Relaxed structures: LaHfSbO6

Biaxial strain was applied to LaHfSbO6 in the (11-20) plane. Positive strain is tensile. Indices refer to the conventional cell of the ordered crystal (P312). The atoms and the rest of the lattice relaxed, so that the only stress is the imposed one.

LaHfSbO6 (P312), relaxed in r2SCAN (VASP):
{"group": "P312", "cell": {"a": 5.383, "c": 5.148}, "sites": [["Hf", "1f", "2/3", "1/3", 0.5], ["La", "1c", "1/3", "2/3", 0], ["O", "6l", 0.3214, 0.0289, 0.2851], ["Sb", "1b", 0, 0, 0.5]]}

LaHfSbO6 (P312), relaxed in PBEsol (VASP):
{"group": "P312", "cell": {"a": 5.378, "c": 5.118}, "sites": [["Hf", "1f", "2/3", "1/3", 0.5], ["La", "1c", "1/3", "2/3", 0], ["O", "6l", 0.3229, 0.0282, 0.2827], ["Sb", "1b", 0, 0, 0.5]]}

LaHfSbO6 (P312), relaxed in LDA (Quantum ESPRESSO):
{"group": "P312", "cell": {"a": 5.355, "c": 5.061}, "sites": [["Hf", "1f", "2/3", "1/3", 0.5], ["La", "1c", "1/3", "2/3", 0], ["O", "6l", 0.3225, 0.0281, 0.2816], ["Sb", "1b", 0, 0, 0.5]]}

LaHfSbO6 (P312), relaxed in MS1 (VASP):
{"group": "P312", "cell": {"a": 5.394, "c": 5.167}, "sites": [["Hf", "1f", "2/3", "1/3", 0.5], ["La", "1c", "1/3", "2/3", 0], ["O", "6l", 0.3225, 0.0287, 0.285], ["Sb", "1b", 0, 0, 0.5]]}

LaHfSbO6 (P312), relaxed in LAK (VASP):
{"group": "P312", "cell": {"a": 5.418, "c": 5.169}, "sites": [["Hf", "1f", "2/3", "1/3", 0.5], ["La", "1c", "1/3", "2/3", 0], ["O", "6l", 0.3207, 0.0294, 0.2863], ["Sb", "1b", 0, 0, 0.5]]}

LaHfSbO6 (P312), relaxed in BLYP (SIESTA):
{"group": "P312", "cell": {"a": 5.532, "c": 5.278}, "sites": [["Hf", "1f", "2/3", "1/3", 0.5], ["La", "1c", "1/3", "2/3", 0], ["O", "6l", 0.3277, 0.0313, 0.2831], ["Sb", "1b", 0, 0, 0.5]]}

LaHfSbO6 (P312), -1% biaxial strain in the (11-20) plane, relaxed in r2SCAN (VASP):
{"group": "C2", "cell": {"a": 5.432, "b": 9.23, "c": 5.096, "beta": 90.38}, "sites": [["Hf", "2b", 0, 0.3322, 0.5], ["La", "2a", 0, 0, 0], ["O", "4c", 0.1322, 0.5058, 0.7168], ["O", "4c", 0.1777, 0.8135, 0.7161], ["O", "4c", 0.1963, 0.181, 0.7166], ["Sb", "2b", 0, 0.6673, 0.5]]}

LaHfSbO6 (P312), -1% biaxial strain in the (11-20) plane, relaxed in PBEsol (VASP):
{"group": "C2", "cell": {"a": 5.428, "b": 9.222, "c": 5.067, "beta": 90.39}, "sites": [["Hf", "2b", 0, 0.3322, 0.5], ["La", "2a", 0, 0.0001, 0], ["O", "4c", 0.1336, 0.5051, 0.7193], ["O", "4c", 0.1783, 0.8145, 0.7185], ["O", "4c", 0.1946, 0.1806, 0.719], ["Sb", "2b", 0, 0.6673, 0.5]]}

LaHfSbO6 (P312), -1% biaxial strain in the (11-20) plane, relaxed in MS1 (VASP):
{"group": "C2", "cell": {"a": 5.441, "b": 9.248, "c": 5.115, "beta": 90.35}, "sites": [["Hf", "2b", 0, 0.3323, 0.5], ["La", "2a", 0, 0.9999, 0], ["O", "4c", 0.1329, 0.5053, 0.7169], ["O", "4c", 0.178, 0.8141, 0.7162], ["O", "4c", 0.1949, 0.1809, 0.7166], ["Sb", "2b", 0, 0.6673, 0.5]]}

LaHfSbO6 (P312), -1% biaxial strain in the (11-20) plane, relaxed in HSE06 (VASP):
{"group": "C2", "cell": {"a": 5.422, "b": 9.215, "c": 5.102, "beta": 90.34}, "sites": [["Hf", "2b", 0, 0.3323, 0.5], ["La", "2a", 0, 0.9999, 0], ["O", "4c", 0.133, 0.5059, 0.7156], ["O", "4c", 0.177, 0.8138, 0.7149], ["O", "4c", 0.1959, 0.1805, 0.7154], ["Sb", "2b", 0, 0.6673, 0.5]]}

LaHfSbO6 (P312), -0.5% biaxial strain in the (11-20) plane, relaxed in r2SCAN (VASP):
{"group": "C2", "cell": {"a": 5.408, "b": 9.277, "c": 5.122, "beta": 90.19}, "sites": [["Hf", "2b", 0, 0.3328, 0.5], ["La", "2a", 0, 0, 0], ["O", "4c", 0.132, 0.5059, 0.7158], ["O", "4c", 0.1764, 0.8132, 0.7155], ["O", "4c", 0.1947, 0.1811, 0.7157], ["Sb", "2b", 0, 0.667, 0.5]]}

LaHfSbO6 (P312), -0.5% biaxial strain in the (11-20) plane, relaxed in PBEsol (VASP):
{"group": "C2", "cell": {"a": 5.403, "b": 9.268, "c": 5.092, "beta": 90.19}, "sites": [["Hf", "2b", 0, 0.3328, 0.5], ["La", "2a", 0, 0, 0], ["O", "4c", 0.1334, 0.5051, 0.7183], ["O", "4c", 0.1769, 0.8142, 0.7179], ["O", "4c", 0.1929, 0.1807, 0.7182], ["Sb", "2b", 0, 0.667, 0.5]]}

LaHfSbO6 (P312), -0.5% biaxial strain in the (11-20) plane, relaxed in MS1 (VASP):
{"group": "C2", "cell": {"a": 5.417, "b": 9.295, "c": 5.141, "beta": 90.17}, "sites": [["Hf", "2b", 0, 0.3328, 0.5], ["La", "2a", 0, 0, 0], ["O", "4c", 0.1327, 0.5053, 0.7159], ["O", "4c", 0.1768, 0.8138, 0.7156], ["O", "4c", 0.1933, 0.181, 0.7158], ["Sb", "2b", 0, 0.667, 0.5]]}

LaHfSbO6 (P312), -0.5% biaxial strain in the (11-20) plane, relaxed in HSE06 (VASP):
{"group": "C2", "cell": {"a": 5.398, "b": 9.262, "c": 5.128, "beta": 90.17}, "sites": [["Hf", "2b", 0, 0.3328, 0.5], ["La", "2a", 0, 0, 0], ["O", "4c", 0.1327, 0.506, 0.7147], ["O", "4c", 0.1758, 0.8135, 0.7144], ["O", "4c", 0.1944, 0.1807, 0.7147], ["Sb", "2b", 0, 0.667, 0.5]]}

LaHfSbO6 (P312), +0.5% biaxial strain in the (11-20) plane, relaxed in r2SCAN (VASP):
{"group": "C2", "cell": {"a": 5.359, "b": 9.37, "c": 5.173, "beta": 90.18}, "sites": [["Hf", "2b", 0, 0.6661, 0.5], ["La", "2a", 0, 0, 0], ["O", "4c", 0.1315, 0.494, 0.286], ["O", "4c", 0.1739, 0.1874, 0.2857], ["O", "4c", 0.1915, 0.8188, 0.286], ["Sb", "2b", 0, 0.3337, 0.5]]}

LaHfSbO6 (P312), +0.5% biaxial strain in the (11-20) plane, relaxed in PBEsol (VASP):
{"group": "C2", "cell": {"a": 5.353, "b": 9.362, "c": 5.143, "beta": 90.19}, "sites": [["Hf", "2b", 0, 0.6661, 0.5], ["La", "2a", 0, 0, 0], ["O", "4c", 0.1329, 0.4947, 0.2836], ["O", "4c", 0.1742, 0.1862, 0.2833], ["O", "4c", 0.1895, 0.8191, 0.2835], ["Sb", "2b", 0, 0.3337, 0.5]]}

LaHfSbO6 (P312), +0.5% biaxial strain in the (11-20) plane, relaxed in MS1 (VASP):
{"group": "C2", "cell": {"a": 5.369, "b": 9.389, "c": 5.193, "beta": 90.17}, "sites": [["Hf", "2b", 0, 0.6661, 0.5], ["La", "2a", 0, 0.9999, 0], ["O", "4c", 0.1323, 0.4945, 0.2858], ["O", "4c", 0.1745, 0.1867, 0.2856], ["O", "4c", 0.1903, 0.8189, 0.2858], ["Sb", "2b", 0, 0.3336, 0.5]]}

LaHfSbO6 (P312), +0.5% biaxial strain in the (11-20) plane, relaxed in HSE06 (VASP):
{"group": "C2", "cell": {"a": 5.35, "b": 9.355, "c": 5.18, "beta": 90.17}, "sites": [["Hf", "2b", 0, 0.6661, 0.5], ["La", "2a", 0, 0.9999, 0], ["O", "4c", 0.1322, 0.4938, 0.287], ["O", "4c", 0.1735, 0.1871, 0.2868], ["O", "4c", 0.1914, 0.8192, 0.287], ["Sb", "2b", 0, 0.3336, 0.5]]}

LaHfSbO6 (P312), +1% biaxial strain in the (11-20) plane, relaxed in r2SCAN (VASP):
{"group": "C2", "cell": {"a": 5.335, "b": 9.417, "c": 5.199, "beta": 90.37}, "sites": [["Hf", "2b", 0, 0.6656, 0.5], ["La", "2a", 0, 0.9999, 0], ["O", "4c", 0.1311, 0.4939, 0.2867], ["O", "4c", 0.1727, 0.1876, 0.2863], ["O", "4c", 0.1898, 0.8188, 0.2868], ["Sb", "2b", 0, 0.334, 0.5]]}

LaHfSbO6 (P312), +1% biaxial strain in the (11-20) plane, relaxed in PBEsol (VASP):
{"group": "C2", "cell": {"a": 5.328, "b": 9.408, "c": 5.169, "beta": 90.37}, "sites": [["Hf", "2b", 0, 0.6655, 0.5], ["La", "2a", 0, 0, 0], ["O", "4c", 0.1326, 0.4947, 0.2844], ["O", "4c", 0.1729, 0.1865, 0.2839], ["O", "4c", 0.1878, 0.8191, 0.2844], ["Sb", "2b", 0, 0.334, 0.5]]}

LaHfSbO6 (P312), +1% biaxial strain in the (11-20) plane, relaxed in LDA (Quantum ESPRESSO):
{"group": "C2", "cell": {"a": 5.303, "b": 9.368, "c": 5.112, "beta": 90.39}, "sites": [["Hf", "2b", 0, 0.6655, 0.5], ["La", "2a", 0, 0.0001, 0], ["O", "4c", 0.1325, 0.4944, 0.2832], ["O", "4c", 0.1724, 0.1865, 0.2828], ["O", "4c", 0.188, 0.8192, 0.2834], ["Sb", "2b", 0, 0.334, 0.5]]}

LaHfSbO6 (P312), +1% biaxial strain in the (11-20) plane, relaxed in MS1 (VASP):
{"group": "C2", "cell": {"a": 5.345, "b": 9.435, "c": 5.219, "beta": 90.34}, "sites": [["Hf", "2b", 0, 0.6656, 0.5], ["La", "2a", 0, 0.9999, 0], ["O", "4c", 0.1319, 0.4945, 0.2866], ["O", "4c", 0.1733, 0.187, 0.2862], ["O", "4c", 0.1887, 0.8189, 0.2866], ["Sb", "2b", 0, 0.334, 0.5]]}

LaHfSbO6 (P312), +1% biaxial strain in the (11-20) plane, relaxed in LAK (VASP):
{"group": "C2", "cell": {"a": 5.37, "b": 9.478, "c": 5.221, "beta": 90.34}, "sites": [["Hf", "2b", 0, 0.6656, 0.5], ["La", "2a", 0, 0.9999, 0], ["O", "4c", 0.1303, 0.4935, 0.2879], ["O", "4c", 0.1727, 0.1882, 0.2876], ["O", "4c", 0.1909, 0.8185, 0.288], ["Sb", "2b", 0, 0.334, 0.5]]}

LaHfSbO6 (P312), +1% biaxial strain in the (11-20) plane, relaxed in HSE06 (VASP):
{"group": "C2", "cell": {"a": 5.327, "b": 9.401, "c": 5.206, "beta": 90.33}, "sites": [["Hf", "2b", 0, 0.6656, 0.5], ["La", "2a", 0, 0.9999, 0], ["O", "4c", 0.1318, 0.4938, 0.2878], ["O", "4c", 0.1724, 0.1873, 0.2874], ["O", "4c", 0.1899, 0.8192, 0.2879], ["Sb", "2b", 0, 0.334, 0.5]]}

LaHfSbO6 (P312), +1% biaxial strain in the (11-20) plane, relaxed in BLYP (SIESTA):
{"group": "C2", "cell": {"a": 5.486, "b": 9.678, "c": 5.331, "beta": 90.3}, "sites": [["Hf", "2b", 0, 0.6656, 0.5], ["La", "2a", 0, 0.0001, 0], ["O", "4c", 0.1321, 0.4972, 0.2846], ["O", "4c", 0.1775, 0.1855, 0.2843], ["O", "4c", 0.1853, 0.8175, 0.2848], ["Sb", "2b", 0, 0.3339, 0.5]]}

LaHfSbO6 (P312), +1% biaxial strain in the (11-20) plane, other dimensions held, relaxed in r2SCAN (VASP):
{"group": "C2", "cell": {"a": 5.383, "b": 9.417, "c": 5.199, "beta": 90.0}, "sites": [["Hf", "2b", 0, 0.6662, 0.5], ["La", "2a", 0, 0, 0], ["O", "4c", 0.1319, 0.4939, 0.2873], ["O", "4c", 0.1745, 0.1873, 0.287], ["O", "4c", 0.192, 0.8188, 0.2873], ["Sb", "2b", 0, 0.3336, 0.5]]}

LaHfSbO6 (P312), +1% biaxial strain in the (11-20) plane, other dimensions held, relaxed in PBEsol (VASP):
{"group": "C2", "cell": {"a": 5.378, "b": 9.408, "c": 5.169, "beta": 90.0}, "sites": [["Hf", "2b", 0, 0.6662, 0.5], ["La", "2a", 0, 0, 0], ["O", "4c", 0.1334, 0.4947, 0.2849], ["O", "4c", 0.1748, 0.1862, 0.2847], ["O", "4c", 0.1901, 0.8192, 0.285], ["Sb", "2b", 0, 0.3336, 0.5]]}

LaHfSbO6 (P312), +1% biaxial strain in the (11-20) plane, other dimensions held, relaxed in MS1 (VASP):
{"group": "C2", "cell": {"a": 5.394, "b": 9.435, "c": 5.219, "beta": 90.0}, "sites": [["Hf", "2b", 0, 0.6662, 0.5], ["La", "2a", 0, 0.9999, 0], ["O", "4c", 0.1327, 0.4946, 0.2872], ["O", "4c", 0.1751, 0.1867, 0.2869], ["O", "4c", 0.1908, 0.8189, 0.2871], ["Sb", "2b", 0, 0.3336, 0.5]]}

LaHfSbO6 (P312), +1% biaxial strain in the (11-20) plane, other dimensions held, relaxed in HSE06 (VASP):
{"group": "C2", "cell": {"a": 5.374, "b": 9.401, "c": 5.206, "beta": 90.0}, "sites": [["Hf", "2b", 0, 0.6662, 0.5], ["La", "2a", 0, 0.9999, 0], ["O", "4c", 0.1325, 0.4938, 0.2883], ["O", "4c", 0.1741, 0.1871, 0.2881], ["O", "4c", 0.1919, 0.8192, 0.2884], ["Sb", "2b", 0, 0.3336, 0.5]]}
